Relaxed structures from a DFT study of the Ir adatom on Ir/Si-terminated MnP-type IrSi(010)

They can include metastable forms and reference structures, such as a clean host or a free molecule. Learned potentials proposed many of the starting structures, and made any amorphous part.

The clean face (12 Ir and 12 Si atoms), relaxed in r2SCAN with the first 8 atoms held:
24
Lattice="5.5417 0 0 0 6.2696 0 0 0 23" pbc="T T F"
Si 3.777 0.396 6.5
Si 1.006 2.739 6.5
Ir 2.779 4.422 6.5
Ir 0.008 4.983 6.5
Ir 5.534 1.287 8.127
Ir 2.763 1.848 8.127
Si 4.536 3.531 8.127
Si 1.765 5.873 8.127
Ir 2.765 4.429 9.746
Ir 5.536 4.975 9.746
Si 3.772 0.379 9.768
Si 1.001 2.756 9.768
Ir 5.532 1.26 11.343
Ir 2.761 1.875 11.343
Si 4.523 3.561 11.396
Si 1.752 5.843 11.396
Si 3.763 0.388 13.002
Si 0.992 2.747 13.002
Ir 2.74 4.461 13.15
Ir 5.511 4.943 13.15
Ir 5.439 1.28 14.422
Ir 2.668 1.855 14.422
Si 4.49 3.385 14.563
Si 1.719 6.019 14.563

A slab (48 Ir and 48 Si atoms), relaxed in r2SCAN with the first 32 atoms held:
96
Lattice="11.0834 6.2696 0 0 12.5393 0 0 0 23" pbc="T T F"
Si 1.006 2.739 6.5
Ir 2.779 4.422 6.5
Ir 0.008 4.983 6.5
Ir 5.549 4.983 6.5
Si 3.777 6.666 6.5
Si 9.318 6.666 6.5
Si 1.006 9.008 6.5
Si 6.547 9.008 6.5
Ir 2.779 10.691 6.5
Ir 8.32 10.691 6.5
Ir 0.008 11.252 6.5
Ir 5.549 11.252 6.5
Si 3.777 12.935 6.5
Si 9.318 12.935 6.5
Si 6.547 15.278 6.5
Ir 8.32 16.961 6.5
Ir 2.763 1.848 8.127
Si 4.536 3.531 8.127
Si 1.765 5.873 8.127
Si 7.307 5.873 8.127
Ir 5.534 7.557 8.127
Ir 11.076 7.557 8.127
Ir 2.763 8.117 8.127
Ir 8.305 8.117 8.127
Si 4.536 9.801 8.127
Si 10.078 9.801 8.127
Si 1.765 12.143 8.127
Si 7.307 12.143 8.127
Ir 5.534 13.826 8.127
Ir 11.076 13.826 8.127
Ir 8.305 14.387 8.127
Si 10.078 16.07 8.127
Ir 2.763 4.43 9.746
Ir 5.534 4.974 9.746
Ir 2.763 10.7 9.746
Ir 8.305 10.7 9.746
Ir 5.534 11.244 9.746
Ir 11.076 11.244 9.746
Ir 8.305 16.97 9.746
Ir 11.076 17.514 9.746
Si 1 2.755 9.769
Si 3.771 6.65 9.769
Si 9.312 6.65 9.769
Si 1 9.024 9.769
Si 6.541 9.024 9.769
Si 3.771 12.919 9.769
Si 9.312 12.919 9.769
Si 6.541 15.294 9.769
Ir 2.759 1.874 11.346
Ir 5.529 7.53 11.346
Ir 11.071 7.53 11.346
Ir 2.759 8.144 11.346
Ir 8.3 8.144 11.346
Ir 5.529 13.8 11.346
Ir 11.071 13.8 11.346
Ir 8.3 14.414 11.346
Si 4.521 3.564 11.399
Si 1.75 5.841 11.399
Si 7.291 5.841 11.399
Si 4.521 9.833 11.399
Si 10.062 9.833 11.399
Si 1.75 12.11 11.399
Si 7.291 12.11 11.399
Si 10.062 16.103 11.399
Si 0.988 2.748 13.004
Si 3.759 6.656 13.004
Si 9.3 6.656 13.004
Si 0.988 9.018 13.004
Si 6.53 9.018 13.004
Si 3.759 12.926 13.004
Si 9.3 12.926 13.004
Si 6.53 15.288 13.004
Ir 2.733 4.462 13.157
Ir 5.504 4.942 13.157
Ir 2.733 10.732 13.157
Ir 8.275 10.732 13.157
Ir 5.504 11.212 13.157
Ir 11.046 11.212 13.157
Ir 8.275 17.002 13.157
Ir 11.046 17.482 13.157
Ir 2.665 1.855 14.422
Ir 5.436 7.549 14.422
Ir 10.978 7.549 14.422
Ir 2.665 8.125 14.422
Ir 8.207 8.125 14.422
Ir 5.436 13.819 14.422
Ir 10.978 13.819 14.422
Ir 8.207 14.394 14.422
Si 4.486 3.385 14.569
Si 1.715 6.02 14.569
Si 7.256 6.02 14.569
Si 4.486 9.654 14.569
Si 10.027 9.654 14.569
Si 1.715 12.289 14.569
Si 7.256 12.289 14.569
Si 10.027 15.924 14.569

A slab (49 Ir and 48 Si atoms), relaxed in r2SCAN with the first 32 atoms held:
97
Lattice="11.0834 6.2696 0 0 12.5393 0 0 0 23" pbc="T T F"
Si 1.006 2.739 6.5
Ir 2.779 4.422 6.5
Ir 0.008 4.983 6.5
Ir 5.549 4.983 6.5
Si 3.777 6.666 6.5
Si 9.318 6.666 6.5
Si 1.006 9.008 6.5
Si 6.547 9.008 6.5
Ir 2.779 10.691 6.5
Ir 8.32 10.691 6.5
Ir 0.008 11.252 6.5
Ir 5.549 11.252 6.5
Si 3.777 12.935 6.5
Si 9.318 12.935 6.5
Si 6.547 15.278 6.5
Ir 8.32 16.961 6.5
Ir 2.763 1.848 8.127
Si 4.536 3.531 8.127
Si 1.765 5.873 8.127
Si 7.307 5.873 8.127
Ir 5.534 7.557 8.127
Ir 11.076 7.557 8.127
Ir 2.763 8.117 8.127
Ir 8.305 8.117 8.127
Si 4.536 9.801 8.127
Si 10.078 9.801 8.127
Si 1.765 12.143 8.127
Si 7.307 12.143 8.127
Ir 5.534 13.826 8.127
Ir 11.076 13.826 8.127
Ir 8.305 14.387 8.127
Si 10.078 16.07 8.127
Ir 2.761 4.414 9.738
Ir 2.766 10.697 9.732
Ir 8.31 10.704 9.744
Ir 11.077 11.241 9.748
Ir 5.54 11.253 9.735
Ir 11.081 17.509 9.745
Si 0.992 2.75 9.768
Si 3.77 6.635 9.752
Si 9.321 6.652 9.765
Si 0.994 9.022 9.762
Si 6.548 9.04 9.757
Si 3.764 12.912 9.761
Si 9.316 12.921 9.772
Si 6.548 15.29 9.773
Ir 8.312 16.973 9.769
Ir 5.537 4.973 9.859
Ir 2.74 1.843 11.349
Ir 5.516 7.585 11.334
Ir 2.753 8.144 11.287
Ir 8.301 8.151 11.339
Ir 5.518 13.794 11.34
Si 4.458 3.509 11.393
Si 1.746 5.828 11.395
Si 7.301 5.889 11.388
Ir 11.07 7.52 11.353
Si 10.074 9.836 11.412
Si 4.511 9.85 11.387
Si 1.751 12.085 11.404
Si 7.297 12.11 11.399
Ir 11.074 13.79 11.354
Ir 8.299 14.406 11.355
Si 10.095 16.081 11.397
Ir 5.519 4.986 12.946
Si 0.996 2.744 13.016
Si 9.32 6.634 12.984
Si 3.691 6.709 12.975
Si 1.032 8.974 13.038
Si 6.542 9.034 12.991
Si 3.76 12.918 13.016
Si 9.321 12.91 13.008
Si 6.516 15.328 12.972
Ir 5.515 11.233 13.148
Ir 8.296 16.998 13.08
Ir 2.749 4.475 13.16
Ir 2.752 10.698 13.158
Ir 8.281 10.712 13.157
Ir 11.051 11.197 13.198
Ir 11.071 17.46 13.155
Ir 2.675 1.859 14.422
Ir 5.433 7.5 14.38
Ir 10.985 7.523 14.419
Ir 8.186 8.046 14.403
Ir 10.984 13.805 14.449
Ir 5.45 13.861 14.383
Ir 8.204 14.409 14.372
Ir 2.663 8.099 14.543
Si 4.522 9.611 14.515
Si 7.248 12.304 14.544
Si 1.708 5.988 14.605
Si 9.99 9.603 14.554
Si 1.732 12.279 14.576
Si 10.036 15.909 14.56
Si 4.492 3.431 14.692
Si 7.355 5.867 14.721
Ir 5.383 5.285 15.693

A slab (49 Ir and 48 Si atoms), relaxed in r2SCAN with the first 32 atoms held:
97
Lattice="11.0834 6.2696 0 0 12.5393 0 0 0 23" pbc="T T F"
Si 1.006 2.739 6.5
Ir 2.779 4.422 6.5
Ir 0.008 4.983 6.5
Ir 5.549 4.983 6.5
Si 3.777 6.666 6.5
Si 9.318 6.666 6.5
Si 1.006 9.008 6.5
Si 6.547 9.008 6.5
Ir 2.779 10.691 6.5
Ir 8.32 10.691 6.5
Ir 0.008 11.252 6.5
Ir 5.549 11.252 6.5
Si 3.777 12.935 6.5
Si 9.318 12.935 6.5
Si 6.547 15.278 6.5
Ir 8.32 16.961 6.5
Ir 2.763 1.848 8.127
Si 4.536 3.531 8.127
Si 1.765 5.873 8.127
Si 7.307 5.873 8.127
Ir 5.534 7.557 8.127
Ir 11.076 7.557 8.127
Ir 2.763 8.117 8.127
Ir 8.305 8.117 8.127
Si 4.536 9.801 8.127
Si 10.078 9.801 8.127
Si 1.765 12.143 8.127
Si 7.307 12.143 8.127
Ir 5.534 13.826 8.127
Ir 11.076 13.826 8.127
Ir 8.305 14.387 8.127
Si 10.078 16.07 8.127
Ir 2.769 10.691 9.735
Ir 8.306 10.702 9.748
Ir 5.54 11.239 9.744
Ir 11.074 11.26 9.738
Ir 8.311 16.974 9.745
Ir 11.079 17.517 9.732
Si 1 2.77 9.752
Ir 5.541 4.971 9.768
Si 3.778 6.653 9.772
Si 9.307 6.653 9.762
Si 0.994 9.032 9.761
Si 6.546 9.023 9.772
Si 3.778 12.905 9.758
Si 9.305 12.924 9.768
Si 6.551 15.292 9.766
Ir 2.767 4.431 9.857
Ir 2.747 1.821 11.336
Ir 11.066 7.531 11.289
Ir 2.749 8.149 11.339
Ir 5.532 13.793 11.339
Ir 11.055 13.831 11.348
Si 4.532 3.517 11.389
Si 1.688 5.896 11.393
Si 7.325 5.861 11.399
Ir 5.53 7.538 11.356
Ir 8.305 8.154 11.353
Si 4.527 9.833 11.399
Si 10.059 9.847 11.395
Si 1.741 12.094 11.387
Si 7.305 12.107 11.413
Ir 8.301 14.423 11.352
Si 10.064 16.128 11.404
Ir 2.748 4.418 12.948
Si 0.921 2.698 12.975
Si 3.745 6.617 12.973
Si 9.343 6.7 13.04
Si 0.99 9.024 13.016
Si 6.552 9.033 13.01
Si 3.773 12.908 12.99
Si 9.308 12.931 13.017
Si 6.55 15.308 12.986
Ir 5.526 4.945 13.084
Ir 2.745 10.709 13.146
Ir 8.281 10.747 13.2
Ir 5.512 11.231 13.157
Ir 11.062 11.201 13.162
Ir 8.3 17.023 13.159
Ir 11.065 17.515 13.157
Ir 2.663 1.903 14.378
Ir 5.434 7.535 14.375
Ir 2.679 8.084 14.385
Ir 10.988 13.816 14.425
Ir 5.416 13.896 14.405
Ir 8.215 14.42 14.423
Ir 10.976 7.576 14.54
Ir 8.213 8.139 14.454
Si 4.478 9.64 14.545
Si 1.752 12.332 14.514
Si 7.265 6.034 14.563
Si 10.022 9.686 14.607
Si 7.22 12.34 14.556
Si 10.046 15.935 14.578
Si 4.583 3.537 14.724
Si 1.723 5.972 14.692
Ir 2.61 4.117 15.696

A slab (49 Ir and 48 Si atoms), relaxed in r2SCAN with the first 32 atoms held:
97
Lattice="11.0834 6.2696 0 0 12.5393 0 0 0 23" pbc="T T F"
Si 1.006 2.739 6.5
Ir 2.779 4.422 6.5
Ir 0.008 4.983 6.5
Ir 5.549 4.983 6.5
Si 3.777 6.666 6.5
Si 9.318 6.666 6.5
Si 1.006 9.008 6.5
Si 6.547 9.008 6.5
Ir 2.779 10.691 6.5
Ir 8.32 10.691 6.5
Ir 0.008 11.252 6.5
Ir 5.549 11.252 6.5
Si 3.777 12.935 6.5
Si 9.318 12.935 6.5
Si 6.547 15.278 6.5
Ir 8.32 16.961 6.5
Ir 2.763 1.848 8.127
Si 4.536 3.531 8.127
Si 1.765 5.873 8.127
Si 7.307 5.873 8.127
Ir 5.534 7.557 8.127
Ir 11.076 7.557 8.127
Ir 2.763 8.117 8.127
Ir 8.305 8.117 8.127
Si 4.536 9.801 8.127
Si 10.078 9.801 8.127
Si 1.765 12.143 8.127
Si 7.307 12.143 8.127
Ir 5.534 13.826 8.127
Ir 11.076 13.826 8.127
Ir 8.305 14.387 8.127
Si 10.078 16.07 8.127
Ir 5.548 4.965 9.744
Si 1.014 9.068 9.741
Ir 8.305 10.689 9.729
Ir 0 11.28 9.726
Si 0.999 2.742 9.784
Ir 2.776 4.421 9.759
Si 3.796 6.65 9.755
Si 9.318 6.66 9.767
Si 6.539 9.016 9.766
Ir 2.774 10.703 9.762
Ir 5.541 11.238 9.758
Ir 11.082 11.246 9.787
Si 3.777 12.918 9.775
Si 9.296 12.913 9.758
Si 6.55 15.284 9.775
Ir 8.315 16.966 9.757
Ir 11.068 13.87 11.242
Ir 2.745 1.836 11.326
Si 1.784 5.915 11.327
Ir 5.54 7.517 11.349
Ir 2.768 8.132 11.333
Si 4.53 3.529 11.382
Si 7.303 5.825 11.413
Ir 11.062 7.562 11.414
Ir 8.29 8.133 11.35
Si 4.538 9.806 11.397
Si 10.005 9.792 11.371
Si 1.717 12.106 11.403
Si 7.308 12.075 11.423
Ir 5.535 13.783 11.357
Ir 8.302 14.397 11.354
Si 10.077 16.117 11.393
Ir 0.003 5.136 12.757
Ir 2.722 4.424 13.045
Si 3.779 6.628 12.995
Si 9.306 6.687 13.033
Si 0.938 8.95 13.015
Si 6.559 8.989 13.032
Si 3.748 12.871 12.96
Si 9.286 12.961 13.025
Si 6.556 15.286 13.015
Ir 5.506 4.94 13.123
Ir 2.728 10.676 13.129
Ir 5.521 11.185 13.135
Si 0.793 2.857 13.158
Ir 8.31 10.691 13.218
Ir 8.272 17.02 13.214
Ir 11.025 17.434 13.2
Ir 2.614 1.822 14.329
Ir 5.449 7.545 14.447
Ir 2.642 8.052 14.394
Ir 5.403 13.803 14.371
Si 4.434 3.359 14.474
Si 1.68 5.931 14.518
Si 7.239 6.047 14.546
Ir 11.011 7.41 14.533
Si 4.453 9.631 14.541
Ir 10.947 13.747 14.513
Ir 8.183 14.374 14.48
Ir 8.302 8.131 14.599
Si 1.741 12.225 14.57
Si 7.236 12.273 14.592
Si 10.007 15.873 14.591
Ir 10.26 9.968 14.812
Si 9.874 8.286 16.367

A slab (49 Ir and 48 Si atoms), relaxed in r2SCAN with the first 32 atoms held:
97
Lattice="11.0834 6.2696 0 0 12.5393 0 0 0 23" pbc="T T F"
Si 1.006 2.739 6.5
Ir 2.779 4.422 6.5
Ir 0.008 4.983 6.5
Ir 5.549 4.983 6.5
Si 3.777 6.666 6.5
Si 9.318 6.666 6.5
Si 1.006 9.008 6.5
Si 6.547 9.008 6.5
Ir 2.779 10.691 6.5
Ir 8.32 10.691 6.5
Ir 0.008 11.252 6.5
Ir 5.549 11.252 6.5
Si 3.777 12.935 6.5
Si 9.318 12.935 6.5
Si 6.547 15.278 6.5
Ir 8.32 16.961 6.5
Ir 2.763 1.848 8.127
Si 4.536 3.531 8.127
Si 1.765 5.873 8.127
Si 7.307 5.873 8.127
Ir 5.534 7.557 8.127
Ir 11.076 7.557 8.127
Ir 2.763 8.117 8.127
Ir 8.305 8.117 8.127
Si 4.536 9.801 8.127
Si 10.078 9.801 8.127
Si 1.765 12.143 8.127
Si 7.307 12.143 8.127
Ir 5.534 13.826 8.127
Ir 11.076 13.826 8.127
Ir 8.305 14.387 8.127
Si 10.078 16.07 8.127
Ir 2.759 10.697 9.747
Ir 8.304 10.697 9.744
Ir 11.072 11.245 9.747
Ir 8.303 16.971 9.746
Ir 11.073 17.514 9.742
Si 0.993 2.752 9.768
Ir 2.756 4.429 9.768
Ir 5.53 4.969 9.774
Si 3.772 6.651 9.77
Si 9.313 6.652 9.766
Si 0.995 9.025 9.767
Si 6.539 9.023 9.772
Ir 5.529 11.243 9.758
Si 3.76 12.921 9.77
Si 9.311 12.918 9.765
Si 6.542 15.291 9.769
Ir 11.063 7.524 11.343
Ir 2.752 8.143 11.35
Ir 11.066 13.807 11.349
Ir 8.3 14.412 11.337
Ir 2.739 1.868 11.387
Si 4.509 3.542 11.393
Si 1.732 5.859 11.385
Si 7.316 5.856 11.391
Ir 5.528 7.537 11.363
Ir 8.298 8.148 11.352
Si 4.517 9.822 11.391
Si 10.069 9.829 11.399
Si 1.732 12.094 11.401
Si 7.304 12.11 11.397
Ir 5.529 13.795 11.366
Si 10.061 16.104 11.399
Si 0.993 2.726 13.017
Si 3.765 6.649 12.992
Si 9.315 6.653 13.011
Si 0.986 9.017 13.018
Si 6.543 9.037 13.012
Si 3.763 12.91 12.955
Si 9.305 12.932 13.005
Si 6.519 15.287 12.998
Ir 2.751 4.432 13.107
Ir 5.525 4.955 13.092
Ir 5.514 11.235 13.122
Ir 2.742 10.732 13.172
Ir 8.287 10.739 13.163
Ir 11.061 11.204 13.155
Ir 8.279 16.995 13.152
Ir 11.051 17.482 13.153
Ir 10.99 7.549 14.438
Ir 5.44 7.556 14.407
Ir 2.673 8.105 14.409
Ir 8.221 8.124 14.412
Ir 10.967 13.818 14.432
Ir 8.182 14.395 14.425
Ir 2.755 1.83 14.476
Si 1.718 6.014 14.539
Si 4.485 9.657 14.55
Ir 5.401 13.812 14.462
Si 4.46 3.647 14.642
Si 7.263 6.03 14.558
Si 10.031 9.655 14.576
Si 1.708 12.293 14.556
Si 7.254 12.295 14.555
Si 10.015 15.916 14.565
Ir 4.332 14.92 16.427

A slab (49 Ir and 48 Si atoms), relaxed in r2SCAN with the first 32 atoms held:
97
Lattice="11.0834 6.2696 0 0 12.5393 0 0 0 23" pbc="T T F"
Si 1.006 2.739 6.5
Ir 2.779 4.422 6.5
Ir 0.008 4.983 6.5
Ir 5.549 4.983 6.5
Si 3.777 6.666 6.5
Si 9.318 6.666 6.5
Si 1.006 9.008 6.5
Si 6.547 9.008 6.5
Ir 2.779 10.691 6.5
Ir 8.32 10.691 6.5
Ir 0.008 11.252 6.5
Ir 5.549 11.252 6.5
Si 3.777 12.935 6.5
Si 9.318 12.935 6.5
Si 6.547 15.278 6.5
Ir 8.32 16.961 6.5
Ir 2.763 1.848 8.127
Si 4.536 3.531 8.127
Si 1.765 5.873 8.127
Si 7.307 5.873 8.127
Ir 5.534 7.557 8.127
Ir 11.076 7.557 8.127
Ir 2.763 8.117 8.127
Ir 8.305 8.117 8.127
Si 4.536 9.801 8.127
Si 10.078 9.801 8.127
Si 1.765 12.143 8.127
Si 7.307 12.143 8.127
Ir 5.534 13.826 8.127
Ir 11.076 13.826 8.127
Ir 8.305 14.387 8.127
Si 10.078 16.07 8.127
Ir 2.772 10.685 9.744
Ir 8.306 10.674 9.739
Ir 5.54 11.209 9.744
Ir 0.014 11.253 9.711
Si 3.76 12.881 9.74
Si 9.33 12.864 9.733
Si 6.558 15.332 9.707
Si 0.988 2.759 9.773
Ir 2.764 4.442 9.765
Ir -0.001 4.974 9.765
Ir 5.529 5.01 9.796
Si 3.762 6.69 9.805
Si 9.331 6.675 9.772
Si 1.027 9.016 9.763
Si 6.518 9.004 9.799
Ir 8.324 16.999 9.775
Ir 5.542 13.748 11.183
Ir 8.333 14.378 11.207
Ir 2.753 1.853 11.297
Ir 11.079 13.838 11.345
Si 4.484 3.495 11.379
Si 1.716 5.877 11.384
Si 7.235 5.919 11.38
Ir 11.069 7.532 11.351
Ir 2.761 8.159 11.43
Ir 8.294 8.168 11.38
Si 10.047 9.855 11.432
Si 1.752 12.11 11.408
Si 7.33 12.082 11.43
Si 10.162 16.1 11.375
Ir 5.514 7.594 11.503
Si 4.508 9.901 11.469
Ir 8.354 16.896 12.702
Si 6.639 15.155 12.763
Ir 5.589 4.883 12.925
Si 0.969 2.738 13.046
Ir 2.723 4.463 12.963
Si 9.311 6.625 13.021
Si 0.989 9.044 13.047
Si 3.873 13.054 13.014
Si 3.817 6.584 13.081
Si 6.614 9.112 13.084
Si 9.242 13.119 13.098
Ir 2.737 10.785 13.184
Ir 10.981 11.235 13.196
Ir 5.477 11.315 13.269
Ir 11.042 17.489 13.255
Ir 8.208 10.919 13.402
Ir 2.773 1.907 14.41
Ir 2.688 8.095 14.415
Si 1.706 5.989 14.478
Ir 5.486 7.612 14.451
Ir 10.964 7.566 14.524
Ir 8.257 8.107 14.46
Si 1.762 12.422 14.526
Ir 10.98 13.884 14.481
Si 4.441 9.68 14.621
Si 9.999 9.688 14.614
Si 7.095 12.683 14.561
Ir 5.471 14.414 14.564
Ir 8.254 14.729 14.658
Si 6.644 4.01 14.877
Si 10.258 16.041 14.966
Ir 8.605 5.314 15.108
Si 7.078 6.844 16.002

A slab (49 Ir and 48 Si atoms), relaxed in r2SCAN with the first 32 atoms held:
97
Lattice="11.0834 6.2696 0 0 12.5393 0 0 0 23" pbc="T T F"
Si 1.006 2.739 6.5
Ir 2.779 4.422 6.5
Ir 0.008 4.983 6.5
Ir 5.549 4.983 6.5
Si 3.777 6.666 6.5
Si 9.318 6.666 6.5
Si 1.006 9.008 6.5
Si 6.547 9.008 6.5
Ir 2.779 10.691 6.5
Ir 8.32 10.691 6.5
Ir 0.008 11.252 6.5
Ir 5.549 11.252 6.5
Si 3.777 12.935 6.5
Si 9.318 12.935 6.5
Si 6.547 15.278 6.5
Ir 8.32 16.961 6.5
Ir 2.763 1.848 8.127
Si 4.536 3.531 8.127
Si 1.765 5.873 8.127
Si 7.307 5.873 8.127
Ir 5.534 7.557 8.127
Ir 11.076 7.557 8.127
Ir 2.763 8.117 8.127
Ir 8.305 8.117 8.127
Si 4.536 9.801 8.127
Si 10.078 9.801 8.127
Si 1.765 12.143 8.127
Si 7.307 12.143 8.127
Ir 5.534 13.826 8.127
Ir 11.076 13.826 8.127
Ir 8.305 14.387 8.127
Si 10.078 16.07 8.127
Ir 2.763 4.444 9.746
Ir 2.768 10.692 9.735
Ir 8.312 10.693 9.728
Ir 0.001 11.24 9.748
Ir 5.54 11.226 9.718
Si 3.758 12.892 9.732
Si 6.555 15.329 9.726
Si 0.996 2.763 9.759
Ir 5.53 4.985 9.775
Si 3.768 6.664 9.778
Si 9.314 6.66 9.778
Si 1.004 9.022 9.771
Si 6.536 9.026 9.767
Ir 11.078 11.247 9.757
Si 9.319 12.907 9.76
Ir 8.311 16.991 9.86
Ir 5.525 13.756 11.185
Ir 2.76 1.878 11.305
Ir 11.071 7.53 11.333
Ir 8.287 14.38 11.325
Si 4.512 3.547 11.42
Si 1.738 5.862 11.379
Si 7.224 5.891 11.429
Ir 5.507 7.569 11.376
Ir 2.75 8.159 11.374
Ir 8.287 8.168 11.353
Si 10.065 9.831 11.405
Si 4.513 9.88 11.421
Si 1.787 12.125 11.397
Si 7.295 12.086 11.39
Ir 11.062 13.816 11.358
Si 10.084 16.095 11.408
Si 6.431 15.127 12.889
Si 1.016 2.725 12.997
Ir 2.747 4.447 13
Si 3.806 6.579 13.012
Si 9.324 6.64 12.989
Si 1.025 9.075 13.01
Si 6.548 9.067 13.014
Si 9.298 12.935 13.008
Si 3.888 13.025 12.985
Ir 8.349 16.992 12.97
Ir 5.606 4.865 13.132
Ir 0.019 11.242 13.114
Ir 2.778 10.793 13.181
Ir 8.275 10.764 13.203
Ir 11.047 11.211 13.152
Ir 5.525 11.298 13.189
Ir 2.831 1.892 14.407
Ir 5.46 7.548 14.369
Ir 10.998 7.562 14.428
Ir 2.704 8.11 14.364
Ir 8.246 8.129 14.369
Ir 10.981 13.873 14.37
Ir 8.198 14.497 14.383
Si 1.734 6.011 14.48
Si 1.793 12.417 14.533
Si 7.246 12.398 14.544
Si 4.495 9.668 14.575
Si 10.028 9.673 14.572
Si 7.279 6.04 14.713
Ir 5.438 13.945 14.699
Si 10.103 16.031 14.71
Si 6.067 3.597 15.16
Ir 8.163 16.834 15.832

A slab (49 Ir and 48 Si atoms), relaxed in r2SCAN with the first 32 atoms held:
97
Lattice="11.0834 6.2696 0 0 12.5393 0 0 0 23" pbc="T T F"
Si 1.006 2.739 6.5
Ir 2.779 4.422 6.5
Ir 0.008 4.983 6.5
Ir 5.549 4.983 6.5
Si 3.777 6.666 6.5
Si 9.318 6.666 6.5
Si 1.006 9.008 6.5
Si 6.547 9.008 6.5
Ir 2.779 10.691 6.5
Ir 8.32 10.691 6.5
Ir 0.008 11.252 6.5
Ir 5.549 11.252 6.5
Si 3.777 12.935 6.5
Si 9.318 12.935 6.5
Si 6.547 15.278 6.5
Ir 8.32 16.961 6.5
Ir 2.763 1.848 8.127
Si 4.536 3.531 8.127
Si 1.765 5.873 8.127
Si 7.307 5.873 8.127
Ir 5.534 7.557 8.127
Ir 11.076 7.557 8.127
Ir 2.763 8.117 8.127
Ir 8.305 8.117 8.127
Si 4.536 9.801 8.127
Si 10.078 9.801 8.127
Si 1.765 12.143 8.127
Si 7.307 12.143 8.127
Ir 5.534 13.826 8.127
Ir 11.076 13.826 8.127
Ir 8.305 14.387 8.127
Si 10.078 16.07 8.127
Ir 2.764 10.69 9.722
Ir 5.538 11.243 9.737
Ir 8.312 16.97 9.744
Ir 11.08 17.517 9.747
Si 0.99 2.758 9.764
Ir 2.758 4.438 9.807
Ir 5.54 4.962 9.765
Si 3.772 6.649 9.76
Si 9.316 6.652 9.771
Si 0.989 9.028 9.765
Si 6.551 9.037 9.751
Ir 8.306 10.703 9.757
Ir 11.067 11.253 9.757
Si 3.774 12.897 9.755
Si 9.306 12.93 9.777
Si 6.559 15.283 9.764
Ir 2.759 1.825 11.31
Ir 5.527 7.549 11.294
Ir 11.073 7.534 11.349
Ir 2.751 8.166 11.34
Ir 5.532 13.786 11.335
Si 4.551 3.5 11.369
Si 7.295 5.843 11.39
Si 1.691 5.886 11.396
Ir 8.296 8.133 11.353
Si 4.523 9.85 11.399
Si 10.061 9.835 11.415
Si 1.767 12.088 11.41
Si 7.289 12.107 11.407
Ir 11.059 13.832 11.368
Ir 8.297 14.419 11.368
Si 10.07 16.115 11.41
Ir 2.831 4.394 12.827
Si 3.803 6.65 12.922
Si 1.008 2.752 12.977
Ir 5.569 4.939 13.045
Si 9.318 6.656 13.011
Si 6.491 8.976 13.014
Si 3.755 12.947 13.022
Si 9.297 12.905 13.011
Si 6.523 15.293 13.007
Si 1.012 9.028 13.055
Ir 8.297 16.994 13.149
Ir 0.002 4.953 13.175
Ir 2.732 10.741 13.227
Ir 8.272 10.72 13.153
Ir 5.492 11.191 13.186
Ir 11.059 17.502 13.155
Ir 2.675 1.92 14.437
Ir 10.982 7.585 14.432
Ir 2.709 8.051 14.402
Ir 8.183 8.116 14.398
Ir 5.439 13.845 14.415
Ir 10.946 13.836 14.42
Ir 8.213 14.395 14.413
Si 4.484 9.596 14.547
Si 7.231 12.297 14.55
Si 7.292 5.993 14.596
Ir 5.419 7.43 14.553
Si 10.005 9.664 14.56
Si 1.713 12.343 14.568
Si 10.021 15.953 14.58
Si 4.567 3.374 14.912
Si 1.488 5.96 14.859
Ir 3.68 5.498 15.108

A slab (49 Ir and 48 Si atoms), relaxed in r2SCAN with the first 32 atoms held:
97
Lattice="11.0834 6.2696 0 0 12.5393 0 0 0 23" pbc="T T F"
Si 1.006 2.739 6.5
Ir 2.779 4.422 6.5
Ir 0.008 4.983 6.5
Ir 5.549 4.983 6.5
Si 3.777 6.666 6.5
Si 9.318 6.666 6.5
Si 1.006 9.008 6.5
Si 6.547 9.008 6.5
Ir 2.779 10.691 6.5
Ir 8.32 10.691 6.5
Ir 0.008 11.252 6.5
Ir 5.549 11.252 6.5
Si 3.777 12.935 6.5
Si 9.318 12.935 6.5
Si 6.547 15.278 6.5
Ir 8.32 16.961 6.5
Ir 2.763 1.848 8.127
Si 4.536 3.531 8.127
Si 1.765 5.873 8.127
Si 7.307 5.873 8.127
Ir 5.534 7.557 8.127
Ir 11.076 7.557 8.127
Ir 2.763 8.117 8.127
Ir 8.305 8.117 8.127
Si 4.536 9.801 8.127
Si 10.078 9.801 8.127
Si 1.765 12.143 8.127
Si 7.307 12.143 8.127
Ir 5.534 13.826 8.127
Ir 11.076 13.826 8.127
Ir 8.305 14.387 8.127
Si 10.078 16.07 8.127
Ir 2.775 10.696 9.742
Ir 8.309 10.68 9.733
Ir 0.008 11.24 9.746
Ir 5.543 11.23 9.728
Ir 11.079 11.244 9.746
Si 9.315 12.878 9.74
Si 6.544 15.322 9.726
Si 1.002 2.766 9.76
Ir 2.766 4.439 9.757
Ir 5.528 4.986 9.784
Si 3.769 6.667 9.789
Si 9.316 6.661 9.769
Si 1.025 9.015 9.76
Si 6.528 9.023 9.777
Si 3.77 12.905 9.752
Ir 8.31 16.992 9.809
Ir 5.545 13.767 11.231
Ir 2.763 1.864 11.333
Ir 11.072 7.544 11.318
Ir 11.064 13.801 11.322
Ir 8.308 14.367 11.252
Si 10.107 16.048 11.347
Si 4.532 3.528 11.441
Si 1.712 5.852 11.375
Si 7.216 5.88 11.429
Ir 5.513 7.588 11.41
Ir 2.754 8.157 11.386
Ir 8.29 8.172 11.363
Si 4.53 9.889 11.442
Si 10.061 9.85 11.416
Si 1.774 12.129 11.389
Si 7.319 12.079 11.423
Ir 8.409 16.899 12.794
Si 9.337 6.637 12.93
Si 6.562 15.157 12.898
Ir 2.728 4.435 12.956
Si 3.786 6.556 12.994
Si 0.997 9.029 12.992
Si 3.865 13.017 13.015
Si 0.957 2.692 13.053
Ir 5.64 4.902 13.087
Si 6.573 9.091 13.073
Ir 0.034 11.206 13.062
Si 9.233 13.065 13.077
Ir 2.765 10.764 13.153
Ir 10.993 11.183 13.212
Ir 5.506 11.306 13.22
Ir 8.234 10.854 13.344
Ir 2.742 1.854 14.418
Ir 5.398 7.565 14.365
Ir 8.222 8.041 14.412
Ir 2.68 8.09 14.35
Ir 10.972 13.848 14.41
Si 1.716 5.976 14.465
Si 1.768 12.358 14.537
Ir 10.93 7.444 14.56
Si 9.984 9.595 14.563
Si 4.449 9.691 14.584
Si 7.197 12.526 14.61
Ir 5.403 14.034 14.659
Ir 8.183 14.68 14.652
Si 10.254 15.98 14.846
Si 6.122 3.648 15.116
Ir 9.132 5.47 15.092
Si 6.92 5.998 15.081
